Relaxed structures from a DFT study of H at the coincidence interface of Mo(001) with TiN(001)

They can include metastable forms and reference structures, such as a clean host or a free molecule. Learned potentials proposed many of the starting structures, and made any amorphous part.

A periodic cell (HMo74N36Ti36), relaxed in r2SCAN with the first 26 atoms held:
147
Lattice="6.3013 6.3013 0 -6.3013 6.3013 0 -0.3913 -0.3913 23.6406" pbc="T T T"
Ti 0.128 2.231 19.224
N -2.032 6.373 19.151
Ti 2.118 4.221 19.257
N -4.114 4.291 19.339
Ti 0.077 6.375 19.267
Ti -2.03 8.482 19.267
Ti 2.101 8.51 19.252
Ti 0.106 10.506 19.252
Ti -2.035 4.213 19.351
N 0.045 4.298 19.352
N 4.235 4.281 19.358
N 2.178 6.338 19.358
Ti -4.191 6.37 19.351
Ti 4.269 6.372 19.354
N 0.043 8.448 19.354
N -4.107 8.45 19.352
N 0.029 0.049 19.465
N -2.054 2.132 19.465
Mo -3.588 4.816 21.495
Mo -0.289 4.812 21.5
Mo 2.977 5.08 21.509
Mo -3.592 8.115 21.5
Mo -0.277 8.128 21.508
Mo -0.518 1.585 21.584
Mo 3.044 7.966 21.555
Mo -0.438 11.449 21.555
Mo 0.07 2.173 0.978
Mo -3.086 5.319 0.971
Mo 0.056 5.323 0.968
Mo 3.195 5.298 0.972
Mo -3.08 8.46 0.969
Mo 0.049 8.454 0.968
Mo 3.191 8.47 0.99
Mo 0.066 11.596 0.99
Mo -1.52 3.746 2.517
Mo 1.636 3.739 2.509
Mo -4.659 6.883 2.517
Mo -1.516 6.888 2.504
Mo 1.626 6.885 2.521
Mo -1.518 10.03 2.521
Mo 1.632 10.035 2.53
Mo 4.781 6.884 2.565
Mo 0.06 2.164 4.081
Mo -3.092 5.312 4.126
Mo 0.058 5.324 4.119
Mo 3.207 5.31 4.126
Mo -3.081 8.462 4.12
Mo 0.057 8.462 4.135
Mo 3.197 8.463 4.128
Mo 0.059 11.601 4.128
Mo -1.533 3.754 5.649
Mo 1.652 3.755 5.647
Mo -4.652 6.87 5.647
Mo -1.519 6.886 5.694
Mo 1.637 6.886 5.696
Mo 4.764 6.867 5.666
Mo -1.519 10.041 5.696
Mo 1.635 10.039 5.699
Mo 0.061 2.163 7.052
Mo -3.09 5.314 7.282
Mo 0.059 5.346 7.278
Mo 3.209 5.31 7.277
Mo -3.059 8.464 7.278
Mo 0.057 8.461 7.254
Mo 3.178 8.464 7.276
Mo 0.06 11.583 7.278
Mo -1.378 3.604 8.731
Mo 1.499 3.603 8.734
Mo -4.802 7.026 8.729
Mo 4.921 7.025 8.735
H 0.06 2.174 8.948
Mo -1.613 6.793 8.879
Mo 1.733 6.788 8.875
Mo -1.616 10.137 8.878
Mo 1.736 10.139 8.873
Mo 0.065 8.469 9.973
Mo 0.063 5.679 10.631
Mo -2.738 8.466 10.622
Mo 2.855 8.462 10.62
Mo 0.06 11.26 10.618
Mo 0.054 2.147 10.773
Mo -2.163 4.381 10.999
Mo 2.279 4.386 11.002
Mo -4.024 6.239 11
Mo 4.141 6.243 11.007
Ti 0.06 8.463 12.543
N 0.059 6.351 12.822
N -2.054 8.463 12.819
N 2.171 8.46 12.835
N 0.057 10.574 12.836
Ti 0.057 0.098 12.997
Ti -2.004 2.161 12.998
N 0.055 2.157 12.961
Ti 2.117 2.163 13.002
Ti -4.2 4.202 13.008
Ti 0.06 4.218 13.001
N -2.045 4.264 13.024
N 2.162 4.264 13.033
N -4.14 6.359 13.024
Ti -1.984 6.42 12.997
Ti 2.105 6.419 13.009
N 4.257 6.359 13.037
Ti -1.984 10.507 13.007
N -2.044 6.361 15.043
Ti 0.061 6.39 15.049
Ti -2.013 8.465 15.049
N 0.06 8.464 15.03
N -2.055 2.16 15.097
Ti 0.058 2.162 15.12
N -4.141 4.263 15.072
Ti -2.042 4.258 15.055
N 0.057 4.275 15.085
Ti 2.157 4.259 15.073
N 4.26 4.265 15.072
N -6.243 6.349 15.098
Ti -4.146 6.361 15.055
N 2.162 6.363 15.073
Ti 4.262 6.364 15.075
N -4.129 8.46 15.085
Ti 2.13 8.464 15.076
Ti 0.059 10.534 15.076
N 0.057 2.16 17.192
Ti -4.126 4.279 17.181
N -2.045 4.25 17.21
Ti 0.039 4.283 17.201
N 2.16 4.263 17.188
Ti 4.261 4.288 17.2
N -4.154 6.36 17.211
Ti -2.049 6.356 17.186
N 0.066 6.366 17.183
Ti 2.184 6.364 17.199
N 4.262 6.366 17.23
Ti -4.123 8.443 17.201
Ti 0.046 8.45 17.199
N -2.039 8.471 17.183
N 2.159 8.464 17.186
N 0.059 10.563 17.186
Ti 0.041 0.057 17.251
Ti -2.046 2.143 17.25
Mo -1.912 6.493 22.943
Mo 1.242 3.345 22.987
Mo -1.909 3.369 23.023
Mo -5.037 6.496 23.022
Mo 1.222 6.498 22.986
Mo -1.906 9.628 22.986
Mo 1.232 9.636 22.997
Mo 4.384 6.487 23.173

A periodic cell (HMo74N36Ti36), relaxed in r2SCAN with the first 26 atoms held:
147
Lattice="6.3013 6.3013 0 -6.3013 6.3013 0 -0.3913 -0.3913 23.6406" pbc="T T T"
Ti 0.128 2.231 19.224
N -2.032 6.373 19.151
Ti 2.118 4.221 19.257
N -4.114 4.291 19.339
Ti 0.077 6.375 19.267
Ti -2.03 8.482 19.267
Ti 2.101 8.51 19.252
Ti 0.106 10.506 19.252
Ti -2.035 4.213 19.351
N 0.045 4.298 19.352
N 4.235 4.281 19.358
N 2.178 6.338 19.358
Ti -4.191 6.37 19.351
Ti 4.269 6.372 19.354
N 0.043 8.448 19.354
N -4.107 8.45 19.352
N 0.029 0.049 19.465
N -2.054 2.132 19.465
Mo -3.588 4.816 21.495
Mo -0.289 4.812 21.5
Mo 2.977 5.08 21.509
Mo -3.592 8.115 21.5
Mo -0.277 8.128 21.508
Mo -0.518 1.585 21.584
Mo 3.044 7.966 21.555
Mo -0.438 11.449 21.555
Mo 0.068 2.171 0.987
Mo -3.087 5.318 0.975
Mo 0.055 5.321 0.969
Mo 3.195 5.297 0.976
Mo -3.081 8.459 0.971
Mo 0.049 8.453 0.97
Mo 3.191 8.469 0.992
Mo 0.065 11.596 0.992
Mo -1.52 3.744 2.522
Mo 1.634 3.736 2.514
Mo -4.661 6.884 2.521
Mo -1.518 6.886 2.505
Mo 1.625 6.884 2.52
Mo -1.52 10.029 2.521
Mo 1.631 10.035 2.531
Mo 4.781 6.884 2.569
Mo 0.058 2.162 4.112
Mo -3.094 5.311 4.128
Mo 0.056 5.32 4.122
Mo 3.206 5.308 4.125
Mo -3.086 8.461 4.123
Mo 0.055 8.462 4.134
Mo 3.199 8.462 4.131
Mo 0.057 11.603 4.131
Mo -1.525 3.742 5.665
Mo 1.64 3.743 5.66
Mo -4.663 6.878 5.661
Mo -1.521 6.883 5.688
Mo 1.637 6.882 5.688
Mo 4.775 6.876 5.678
Mo -1.52 10.039 5.689
Mo 1.634 10.038 5.694
Mo 0.057 2.162 7.183
Mo -3.091 5.312 7.275
Mo 0.058 5.346 7.276
Mo 3.209 5.307 7.259
Mo -3.057 8.461 7.279
Mo 0.056 8.458 7.255
Mo 3.174 8.461 7.275
Mo 0.059 11.577 7.279
Mo -1.394 3.616 8.735
Mo 1.512 3.612 8.735
Mo -4.791 7.01 8.732
Mo 4.908 7.01 8.738
Mo 1.744 6.772 8.829
Mo -1.616 6.791 8.865
Mo 1.736 10.138 8.859
Mo -1.634 10.151 8.865
Mo 0.043 8.487 9.964
Mo 0.058 2.155 10.554
Mo 0.056 5.648 10.602
Mo -2.73 8.465 10.623
Mo 2.878 8.467 10.598
Mo 0.059 11.247 10.626
H 1.19 7.335 10.826
Mo -2.178 4.392 10.997
Mo 2.295 4.388 11
Mo -4.024 6.238 11.001
Mo 4.136 6.225 11.006
Ti 0.054 8.47 12.521
N 0.057 6.349 12.847
N -2.051 8.462 12.823
N 0.057 10.571 12.84
N 0.056 2.157 12.893
N 2.173 8.462 12.861
Ti 0.056 0.115 12.982
Ti -1.989 2.16 12.974
Ti 2.103 2.165 12.985
Ti -4.203 4.197 13.008
Ti 0.06 4.205 12.977
N -2.045 4.264 13.018
N 2.162 4.264 13.029
N -4.142 6.36 13.021
Ti -1.979 6.423 12.996
Ti 2.103 6.42 13.021
N 4.258 6.36 13.033
Ti -1.981 10.504 13.008
Ti -2.039 4.254 15.046
Ti -4.149 6.364 15.047
N -2.044 6.359 15.042
Ti -2.013 8.464 15.046
N 0.059 8.464 15.04
N -2.053 2.161 15.088
Ti 0.058 2.162 15.123
N -4.139 4.264 15.071
N 0.056 4.274 15.076
Ti 2.153 4.255 15.066
N 4.26 4.265 15.072
N -6.243 6.35 15.091
Ti 0.06 6.389 15.053
N 2.164 6.361 15.077
Ti 4.266 6.368 15.067
N -4.129 8.46 15.077
Ti 2.131 8.464 15.079
Ti 0.06 10.534 15.072
Ti 0.041 0.058 17.247
Ti -2.045 2.143 17.248
N 0.056 2.16 17.191
N -2.044 4.249 17.208
Ti -4.125 4.28 17.18
Ti 0.039 4.282 17.198
N 2.159 4.262 17.186
Ti 4.259 4.289 17.2
N -4.155 6.361 17.208
Ti -2.049 6.355 17.184
N 0.065 6.365 17.184
Ti 2.184 6.363 17.197
N 4.263 6.367 17.227
Ti -4.123 8.442 17.197
N -2.04 8.471 17.181
Ti 0.045 8.45 17.201
N 2.16 8.464 17.187
N 0.059 10.563 17.184
Mo -1.912 6.493 22.945
Mo 1.241 3.345 22.987
Mo -1.909 3.368 23.025
Mo -5.037 6.496 23.024
Mo 1.223 6.498 22.986
Mo -1.907 9.628 22.987
Mo 1.233 9.636 22.998
Mo 4.384 6.487 23.174

A periodic cell (HMo74N36Ti36), relaxed in r2SCAN with the first 26 atoms held:
147
Lattice="6.3013 6.3013 0 -6.3013 6.3013 0 -0.3913 -0.3913 23.6406" pbc="T T T"
Ti 0.128 2.231 19.224
N -2.032 6.373 19.151
Ti 2.118 4.221 19.257
N -4.114 4.291 19.339
Ti 0.077 6.375 19.267
Ti -2.03 8.482 19.267
Ti 2.101 8.51 19.252
Ti 0.106 10.506 19.252
Ti -2.035 4.213 19.351
N 0.045 4.298 19.352
N 4.235 4.281 19.358
N 2.178 6.338 19.358
Ti -4.191 6.37 19.351
Ti 4.269 6.372 19.354
N 0.043 8.448 19.354
N -4.107 8.45 19.352
N 0.029 0.049 19.465
N -2.054 2.132 19.465
Mo -3.588 4.816 21.495
Mo -0.289 4.812 21.5
Mo 2.977 5.08 21.509
Mo -3.592 8.115 21.5
Mo -0.277 8.128 21.508
Mo -0.518 1.585 21.584
Mo 3.044 7.966 21.555
Mo -0.438 11.449 21.555
Mo 0.076 2.171 0.984
Mo -3.079 5.319 0.97
Mo 0.063 5.322 0.97
Mo 3.202 5.296 0.972
Mo -3.072 8.458 0.97
Mo 0.059 8.453 0.973
Mo 3.198 8.469 0.996
Mo 0.073 11.595 0.992
Mo -1.509 3.744 2.52
Mo 1.645 3.736 2.513
Mo -4.65 6.884 2.521
Mo -1.504 6.887 2.503
Mo 1.636 6.884 2.525
Mo -1.506 10.028 2.521
Mo 1.642 10.034 2.534
Mo 4.792 6.884 2.569
Mo 0.07 2.162 4.106
Mo -3.078 5.311 4.113
Mo 0.071 5.319 4.121
Mo 3.22 5.307 4.113
Mo -3.068 8.46 4.121
Mo 0.076 8.46 4.148
Mo 3.215 8.461 4.143
Mo 0.072 11.603 4.131
Mo -1.506 3.741 5.657
Mo 1.655 3.736 5.66
Mo -4.648 6.886 5.661
Mo -1.499 6.883 5.682
Mo 1.661 6.873 5.701
Mo 4.792 6.878 5.675
Mo -1.498 10.04 5.686
Mo 1.659 10.049 5.705
Mo 0.064 2.161 7.171
Mo -3.057 5.334 7.223
Mo 3.241 5.286 7.22
Mo 0.073 5.338 7.274
Mo -3.021 8.462 7.277
Mo 0.095 8.459 7.295
Mo 3.194 8.461 7.302
Mo 0.073 11.587 7.275
H 1.682 8.459 8.626
Mo -1.382 3.619 8.741
Mo 1.519 3.585 8.745
Mo -4.78 7.038 8.742
Mo 4.918 7.006 8.747
Mo 1.802 6.557 8.919
Mo -1.603 6.787 8.881
Mo -1.607 10.139 8.879
Mo 1.807 10.364 8.919
Mo 0.128 8.465 9.935
Mo 0.054 2.156 10.557
Mo -2.682 8.466 10.637
Mo 2.851 8.462 10.551
Mo 0.037 11.243 10.64
Mo 0.041 5.693 10.65
Mo -2.182 4.392 10.998
Mo 2.275 4.366 11.01
Mo 4.122 6.226 11.006
Mo -4.027 6.256 11.008
Ti 0.054 8.463 12.48
N 0.05 6.356 12.824
N -2.049 8.463 12.824
N 2.158 8.46 12.838
N 0.048 10.569 12.836
N 0.045 2.157 12.899
Ti 0.051 0.121 12.986
Ti -2.004 2.16 12.973
Ti 2.094 2.163 12.99
Ti -4.21 4.196 13.005
Ti 0.053 4.197 12.99
N -2.054 4.263 13.019
N 2.153 4.262 13.037
N -4.149 6.362 13.029
Ti -1.994 6.42 13.002
Ti 2.095 6.426 13.006
N 4.248 6.361 13.031
Ti -1.993 10.508 13.014
Ti -2.046 4.251 15.046
Ti -4.155 6.362 15.05
N -2.051 6.359 15.043
Ti 0.055 6.392 15.044
Ti -2.016 8.466 15.047
N 0.054 8.464 15.042
N -2.06 2.161 15.088
Ti 0.053 2.162 15.124
N -4.146 4.263 15.068
N 0.05 4.275 15.079
Ti 2.147 4.258 15.067
N 4.254 4.267 15.074
N -6.25 6.35 15.092
N 2.157 6.364 15.07
Ti 4.259 6.37 15.065
N -4.135 8.46 15.079
Ti 2.122 8.465 15.076
Ti 0.053 10.533 15.07
Ti 0.038 0.057 17.247
Ti -2.049 2.144 17.247
N 0.054 2.16 17.192
N -2.047 4.25 17.208
Ti -4.129 4.279 17.178
Ti 0.036 4.282 17.197
N 2.156 4.262 17.187
Ti 4.258 4.288 17.197
N -4.157 6.361 17.209
Ti -2.051 6.355 17.184
N 0.063 6.365 17.182
Ti 2.18 6.364 17.196
N 4.259 6.367 17.227
Ti -4.126 8.443 17.198
N -2.042 8.471 17.181
Ti 0.043 8.451 17.203
N 2.156 8.464 17.185
N 0.056 10.563 17.184
Mo -1.909 6.494 22.945
Mo 1.245 3.345 22.988
Mo -1.905 3.368 23.024
Mo -5.035 6.496 23.024
Mo 1.226 6.498 22.987
Mo -1.903 9.628 22.987
Mo 1.237 9.636 22.998
Mo 4.387 6.487 23.175

A periodic cell (HMo74N36Ti36), relaxed in r2SCAN with the first 26 atoms held:
147
Lattice="6.3013 6.3013 0 -6.3013 6.3013 0 -0.3913 -0.3913 23.6406" pbc="T T T"
Ti 0.128 2.231 19.224
N -2.032 6.373 19.151
Ti 2.118 4.221 19.257
N -4.114 4.291 19.339
Ti 0.077 6.375 19.267
Ti -2.03 8.482 19.267
Ti 2.101 8.51 19.252
Ti 0.106 10.506 19.252
Ti -2.035 4.213 19.351
N 0.045 4.298 19.352
N 4.235 4.281 19.358
N 2.178 6.338 19.358
Ti -4.191 6.37 19.351
Ti 4.269 6.372 19.354
N 0.043 8.448 19.354
N -4.107 8.45 19.352
N 0.029 0.049 19.465
N -2.054 2.132 19.465
Mo -3.588 4.816 21.495
Mo -0.289 4.812 21.5
Mo 2.977 5.08 21.509
Mo -3.592 8.115 21.5
Mo -0.277 8.128 21.508
Mo -0.518 1.585 21.584
Mo 3.044 7.966 21.555
Mo -0.438 11.449 21.555
Mo 0.068 2.172 0.987
Mo -3.088 5.318 0.974
Mo 0.055 5.322 0.969
Mo 3.194 5.297 0.977
Mo -3.082 8.459 0.972
Mo 0.049 8.454 0.971
Mo 3.191 8.469 0.993
Mo 0.064 11.597 0.992
Mo -1.52 3.744 2.522
Mo 1.633 3.737 2.514
Mo -4.662 6.884 2.522
Mo -1.518 6.887 2.504
Mo 1.625 6.884 2.522
Mo -1.52 10.029 2.522
Mo 1.63 10.034 2.531
Mo 4.781 6.884 2.57
Mo 0.058 2.163 4.111
Mo -3.094 5.31 4.126
Mo 0.056 5.32 4.123
Mo 3.206 5.309 4.128
Mo -3.087 8.461 4.125
Mo 0.056 8.462 4.134
Mo 3.198 8.462 4.133
Mo 0.057 11.603 4.132
Mo -1.526 3.742 5.662
Mo 1.641 3.745 5.66
Mo -4.665 6.878 5.661
Mo -1.522 6.884 5.683
Mo 1.635 6.884 5.691
Mo 4.771 6.875 5.679
Mo -1.521 10.04 5.691
Mo 1.632 10.038 5.694
Mo 0.057 2.161 7.18
Mo -3.093 5.311 7.271
Mo 0.06 5.346 7.277
Mo 3.207 5.309 7.276
Mo -3.059 8.465 7.277
Mo 0.054 8.46 7.253
Mo 3.17 8.462 7.279
Mo 0.058 11.576 7.28
Mo -1.389 3.611 8.732
Mo 1.509 3.614 8.735
Mo -4.794 7.013 8.731
Mo 4.908 7.012 8.738
Mo -1.609 6.796 8.83
Mo 1.728 6.791 8.86
Mo -1.613 10.132 8.863
Mo 1.73 10.132 8.869
Mo 0.07 8.475 9.993
Mo 0.057 2.157 10.552
Mo 0.085 5.701 10.646
Mo -2.719 8.487 10.633
Mo 2.834 8.453 10.633
Mo 0.05 11.242 10.629
H -2.053 6.348 10.868
Mo -2.168 4.37 10.997
Mo 2.289 4.396 10.998
Mo -4.034 6.236 10.998
Mo 4.131 6.234 11.006
Ti 0.064 8.467 12.548
N 0.062 6.352 12.835
N -2.053 8.466 12.83
N 2.172 8.46 12.844
N 0.056 10.575 12.844
N 0.055 2.157 12.895
Ti 0.059 0.116 12.979
Ti -1.987 2.162 12.979
Ti 2.1 2.166 12.985
Ti -4.203 4.2 13.01
Ti 0.062 4.201 12.985
N -2.044 4.263 13.026
N 2.162 4.265 13.03
N -4.142 6.361 13.026
Ti -1.987 6.418 13.001
Ti 2.103 6.421 13.011
N 4.258 6.361 13.034
Ti -1.983 10.505 13.008
N -2.046 6.359 15.046
Ti 0.058 6.389 15.041
Ti -2.014 8.464 15.041
N 0.06 8.464 15.032
N -2.053 2.161 15.091
Ti 0.059 2.163 15.124
N -4.14 4.264 15.071
Ti -2.04 4.254 15.05
N 0.057 4.274 15.078
Ti 2.155 4.257 15.069
N 4.26 4.265 15.072
N -6.243 6.352 15.091
Ti -4.15 6.363 15.05
N 2.162 6.363 15.073
Ti 4.266 6.368 15.069
N -4.13 8.461 15.078
Ti 2.131 8.464 15.074
Ti 0.058 10.536 15.073
Ti 0.04 0.057 17.248
Ti -2.047 2.143 17.248
N 0.057 2.161 17.192
N -2.044 4.25 17.208
Ti -4.125 4.28 17.18
Ti 0.038 4.284 17.198
N 2.159 4.262 17.186
Ti 4.26 4.289 17.2
N -4.155 6.361 17.209
Ti -2.049 6.356 17.187
N 0.066 6.365 17.181
Ti 2.184 6.363 17.199
N 4.263 6.366 17.227
Ti -4.122 8.442 17.197
Ti 0.045 8.45 17.201
N -2.04 8.471 17.18
N 2.159 8.464 17.185
N 0.059 10.563 17.185
Mo -1.913 6.493 22.944
Mo 1.241 3.345 22.988
Mo -1.91 3.368 23.025
Mo -5.038 6.496 23.024
Mo 1.222 6.498 22.987
Mo -1.907 9.628 22.986
Mo 1.232 9.636 22.998
Mo 4.383 6.487 23.174

A periodic cell (HMo74N36Ti36), relaxed in r2SCAN with the first 26 atoms held:
147
Lattice="6.3013 6.3013 0 -6.3013 6.3013 0 -0.3913 -0.3913 23.6406" pbc="T T T"
Ti 0.128 2.231 19.224
N -2.032 6.373 19.151
Ti 2.118 4.221 19.257
N -4.114 4.291 19.339
Ti 0.077 6.375 19.267
Ti -2.03 8.482 19.267
Ti 2.101 8.51 19.252
Ti 0.106 10.506 19.252
Ti -2.035 4.213 19.351
N 0.045 4.298 19.352
N 4.235 4.281 19.358
N 2.178 6.338 19.358
Ti -4.191 6.37 19.351
Ti 4.269 6.372 19.354
N 0.043 8.448 19.354
N -4.107 8.45 19.352
N 0.029 0.049 19.465
N -2.054 2.132 19.465
Mo -3.588 4.816 21.495
Mo -0.289 4.812 21.5
Mo 2.977 5.08 21.509
Mo -3.592 8.115 21.5
Mo -0.277 8.128 21.508
Mo -0.518 1.585 21.584
Mo 3.044 7.966 21.555
Mo -0.438 11.449 21.555
Mo 0.068 2.164 0.985
Mo -3.088 5.311 0.971
Mo 0.055 5.315 0.973
Mo 3.194 5.289 0.971
Mo 0.048 8.444 0.972
Mo -3.08 8.451 0.972
Mo 3.19 8.461 0.993
Mo 0.064 11.587 0.991
Mo -1.521 3.734 2.521
Mo 1.633 3.726 2.513
Mo -4.663 6.872 2.522
Mo -1.518 6.876 2.509
Mo 1.624 6.873 2.525
Mo -1.52 10.016 2.521
Mo 1.63 10.022 2.529
Mo 4.781 6.873 2.57
Mo 0.057 2.151 4.107
Mo -3.096 5.296 4.114
Mo 0.055 5.304 4.133
Mo 3.205 5.294 4.113
Mo -3.088 8.447 4.122
Mo 0.054 8.441 4.149
Mo 3.198 8.447 4.13
Mo 0.056 11.585 4.13
Mo -1.524 3.725 5.659
Mo 1.638 3.726 5.656
Mo -4.672 6.864 5.661
Mo -1.534 6.861 5.699
Mo 1.646 6.86 5.701
Mo 4.781 6.862 5.679
Mo -1.522 10.019 5.686
Mo 1.634 10.017 5.688
Mo 0.058 2.158 7.171
Mo -3.115 5.281 7.225
Mo 3.229 5.277 7.22
Mo 0.057 5.329 7.302
Mo -3.069 8.45 7.274
Mo 0.054 8.421 7.296
Mo 3.182 8.449 7.273
Mo 0.057 11.542 7.277
H 0.06 6.822 8.639
Mo -1.396 3.607 8.743
Mo 1.511 3.607 8.745
Mo -4.82 7.002 8.742
Mo 4.933 7.005 8.749
Mo -1.841 6.721 8.922
Mo 1.961 6.715 8.918
Mo -1.623 10.127 8.879
Mo 1.736 10.126 8.874
Mo 0.058 8.402 9.936
Mo 0.057 2.159 10.557
Mo 0.062 5.696 10.58
Mo -2.727 8.487 10.638
Mo 2.832 8.483 10.642
Mo 0.057 11.202 10.634
Mo -2.177 4.396 10.999
Mo 2.291 4.404 11.002
Mo -4.042 6.239 11.007
Mo 4.156 6.245 11.015
Ti 0.061 8.468 12.478
N 0.058 6.361 12.82
N -2.049 8.47 12.82
N 2.165 8.468 12.836
N 0.056 10.569 12.839
N 0.055 2.167 12.899
Ti 0.057 0.122 12.986
Ti -1.982 2.166 12.987
Ti 2.096 2.169 12.989
Ti -4.202 4.21 13.015
Ti 0.06 4.216 12.98
N -2.044 4.272 13.019
N 2.161 4.273 13.028
N -4.144 6.367 13.028
Ti -1.981 6.429 12.993
Ti 2.1 6.428 13.007
N 4.259 6.367 13.042
Ti -1.985 10.515 13.013
Ti -2.037 4.261 15.046
Ti -4.148 6.369 15.049
N -2.044 6.365 15.039
Ti 0.06 6.397 15.048
Ti -2.012 8.47 15.044
N 0.06 8.469 15.04
N -2.055 2.166 15.092
Ti 0.058 2.167 15.124
N -4.14 4.27 15.072
N 0.056 4.28 15.077
Ti 2.151 4.262 15.065
N 4.258 4.271 15.073
N -6.243 6.355 15.093
N 2.161 6.367 15.07
Ti 4.263 6.372 15.069
N -4.129 8.466 15.079
Ti 2.129 8.469 15.07
Ti 0.058 10.536 15.072
Ti 0.041 0.06 17.247
Ti -2.046 2.147 17.247
N 0.057 2.163 17.191
Ti -4.126 4.281 17.178
N -2.044 4.253 17.208
Ti 0.038 4.285 17.198
N 2.159 4.265 17.186
Ti 4.26 4.289 17.197
N -4.155 6.363 17.209
Ti -2.049 6.359 17.183
N 0.065 6.368 17.182
Ti 2.183 6.366 17.195
N 4.262 6.369 17.228
Ti -4.123 8.445 17.197
N -2.04 8.473 17.181
Ti 0.046 8.452 17.203
N 2.159 8.466 17.184
N 0.059 10.566 17.184
Mo -1.912 6.489 22.946
Mo 1.241 3.341 22.988
Mo -1.909 3.364 23.025
Mo -5.038 6.492 23.024
Mo 1.222 6.494 22.987
Mo -1.907 9.625 22.987
Mo 1.232 9.632 22.997
Mo 4.384 6.484 23.175

A periodic cell (HMo73N36Ti36), relaxed in r2SCAN with the first 26 atoms held:
146
Lattice="6.3013 6.3013 0 -6.3013 6.3013 0 -0.3913 -0.3913 23.6406" pbc="T T T"
Ti 0.128 2.231 19.224
N -2.032 6.373 19.151
Ti 2.118 4.221 19.257
N -4.114 4.291 19.339
Ti 0.077 6.375 19.267
Ti -2.03 8.482 19.267
Ti 2.101 8.51 19.252
Ti 0.106 10.506 19.252
Ti -2.035 4.213 19.351
N 0.045 4.298 19.352
N 4.235 4.281 19.358
N 2.178 6.338 19.358
Ti -4.191 6.37 19.351
Ti 4.269 6.372 19.354
N 0.043 8.448 19.354
N -4.107 8.45 19.352
N 0.029 0.049 19.465
N -2.054 2.132 19.465
Mo -3.588 4.816 21.495
Mo -0.289 4.812 21.5
Mo 2.977 5.08 21.509
Mo -3.592 8.115 21.5
Mo -0.277 8.128 21.508
Mo -0.518 1.585 21.584
Mo 3.044 7.966 21.555
Mo -0.438 11.449 21.555
Mo 0.086 2.182 1.011
Mo -3.07 5.329 0.998
Mo 0.071 5.331 0.991
Mo 3.211 5.308 0.993
Mo -3.065 8.47 0.993
Mo 0.065 8.463 0.988
Mo 3.208 8.481 1.012
Mo 0.082 11.607 1.012
Mo -1.494 6.899 2.543
Mo 1.649 6.898 2.544
Mo -1.497 10.042 2.545
Mo -1.496 3.759 2.555
Mo 1.657 3.751 2.567
Mo -4.637 6.9 2.553
Mo 4.807 6.899 2.619
Mo 1.656 10.052 2.568
Mo 0.086 8.48 4.147
Mo 0.092 2.183 4.16
Mo -3.061 5.332 4.169
Mo 0.086 5.334 4.16
Mo 3.237 5.328 4.155
Mo -3.059 8.478 4.163
Mo 3.235 8.485 4.166
Mo 0.091 11.627 4.167
Mo -1.485 3.769 5.713
Mo -4.623 6.903 5.713
Mo 1.672 6.907 5.714
Mo -1.48 10.063 5.713
Mo 1.674 3.761 5.751
Mo -1.488 6.905 5.753
Mo 4.82 6.909 5.756
Mo 1.677 10.066 5.751
Mo 0.11 2.197 7.285
Mo 0.125 5.348 7.327
Mo 3.256 5.34 7.335
Mo -3.038 8.517 7.336
Mo 0.101 8.485 7.266
Mo 3.248 8.476 7.322
Mo 0.094 11.636 7.319
Mo -3.045 5.343 7.371
Mo -1.342 3.654 8.766
Mo 1.689 6.912 8.832
Mo -4.728 7.048 8.764
Mo -1.458 10.069 8.823
Mo 4.849 6.93 8.946
Mo 1.705 3.797 8.998
Mo -1.535 6.836 9.01
Mo 1.747 10.134 8.98
Mo 0.096 8.472 10.114
Mo 3.417 5.517 10.491
Mo 0.102 2.202 10.562
Mo 0.203 5.578 10.586
Mo 2.972 8.404 10.558
Mo -2.79 8.601 10.644
Mo 0.016 11.353 10.559
H 2.379 3.841 10.757
Mo -2.158 4.402 11.004
Mo -4.003 6.241 11.013
N 0.074 6.318 12.796
N 2.181 8.426 12.803
N -2.094 8.487 12.813
Ti 0.037 8.461 12.797
N 0.014 10.591 12.812
N 0.04 2.148 12.854
Ti -4.227 4.181 12.932
Ti 4.232 4.25 12.91
N 4.217 6.326 12.91
Ti -1.971 6.433 12.934
Ti 2.133 6.35 12.901
Ti -0.009 0.082 12.959
Ti -2.024 2.102 12.958
Ti 2.1 2.192 13.001
N -2.045 4.25 13.002
Ti 0.084 4.212 12.99
N -4.161 6.363 13.007
N 2.124 4.238 13.077
N -4.159 4.249 15.035
Ti -2.063 4.253 15.014
N 4.25 4.255 15.036
Ti -4.156 6.343 15.016
N -2.049 6.36 15.013
Ti 0.057 6.364 15.021
N 2.146 6.36 15.034
Ti -2.046 8.466 15.015
N 0.049 8.459 14.977
Ti 2.139 8.454 15.031
Ti 0.044 10.55 15.036
N 0.04 0.045 15.059
N -2.064 2.148 15.059
Ti 0.04 2.148 15.098
N 0.043 4.26 15.068
Ti 2.15 4.267 15.097
Ti 4.228 6.338 15.067
N -4.149 8.452 15.072
Ti 0.033 0.052 17.225
Ti -2.055 2.137 17.225
N 0.049 2.156 17.181
N -2.052 4.246 17.197
Ti -4.129 4.276 17.176
Ti 0.024 4.279 17.187
N 2.153 4.259 17.199
Ti 4.257 4.288 17.205
Ti -2.058 6.35 17.181
N -4.162 6.355 17.198
N 0.059 6.362 17.168
Ti 2.181 6.364 17.204
N 4.257 6.363 17.223
Ti -4.128 8.432 17.187
Ti 0.041 8.447 17.164
N -2.045 8.468 17.167
N 2.152 8.461 17.166
N 0.052 10.559 17.166
Mo -1.9 3.371 23.039
Mo 1.251 3.35 23.012
Mo -5.032 6.5 23.037
Mo -1.905 6.497 22.964
Mo 1.231 6.502 23
Mo -1.898 9.633 23
Mo 1.242 9.641 23.021
Mo 4.393 6.492 23.197
